Tetragonal Ti6Zn2C from first principles

Ti6Zn2C was modelled from Ti6Ga2C (P4/mmm; itself a constructed crystal) by replacing Ga by Zn.

How was it computed?
r2SCAN: meta-GGA DFT (our DFT code), gave the structure
HSE06: hybrid DFT (our DFT code), relaxed for itself
PBEsol: plane-wave DFT (our DFT code), relaxed for itself
PET-MAD-S 1.6: machine-learned potential, relaxed for itself

Computing times, on virtual CPUs of a shared AMD EPYC server
Method | k-points | One run
r2SCAN (our DFT code) | 7×7×4 | 19 s on 1 CPU
r2SCAN (VASP) | 7×7×4 | not given
PBEsol (our DFT code) | 7×7×4 | 20 s on 1 CPU
r2SCAN (our DFT code, second run) | 7×7×4 | 17 s on 1 CPU
HISS (our DFT code) | 7×7×4 | 54 s on 4 CPUs
HSE06 (our DFT code) | 7×7×4 | 57 s on 4 CPUs
PET-MAD-S 1.6 | n/a | under 1 s on 1 CPU
One run is the wall time to compute the 9-atom cell from scratch, at fixed geometry with those k-points, plus any analysis of its bands, orbitals and charges, which differs between methods.

The formation energy's elemental references include diamond-cubic C. HSE06 tends to make a metal's bands too wide and its moments too large, so a GGA is often nearer to measurement. The density of states is a broadened average over interpolated bands, and can be 20% or more from the value at the Fermi level itself.

Where are the atoms?
The crystal is tetragonal, P4/mmm (No. 123), with a = 4.116 Å, c = 8.028 Å. Its sites are C 1a (0, 0, 0); Ti 2e (0, 1/2, 1/2), 2f (0, 1/2, 0), 2g (0, 0, 0.261); Zn 2h (1/2, 1/2, 0.249).

What is known of its stability?
At 0 K, HSE06 finds no imaginary vibration at the zone centre.

What does the calculation predict?
Property | r2SCAN | HSE06 | PBEsol | PET-MAD-S 1.6
Formation energy (eV/atom) | −0.371 | −0.338 | −0.342 | −0.352
Volume per atom (Å³) | 15.11 | 15.08 | 14.75 | 15.01
Bulk modulus (GPa) | n/a | 139 | 137 | 122
Density of states at E_F (states/eV per atom) | 0.79 | 0.52 | 0.88 | n/a
Shear modulus (GPa) | n/a | 98 | 88 | 55
Debye temperature from elasticity (K) | n/a | 576 | 545 | 435
Highest phonon at Γ (cm⁻¹) | n/a | 729 | 740 | 703

It has no band gap in r2SCAN, and the states at the Fermi level are mainly Ti d. It has none in HISS or HSE06 either.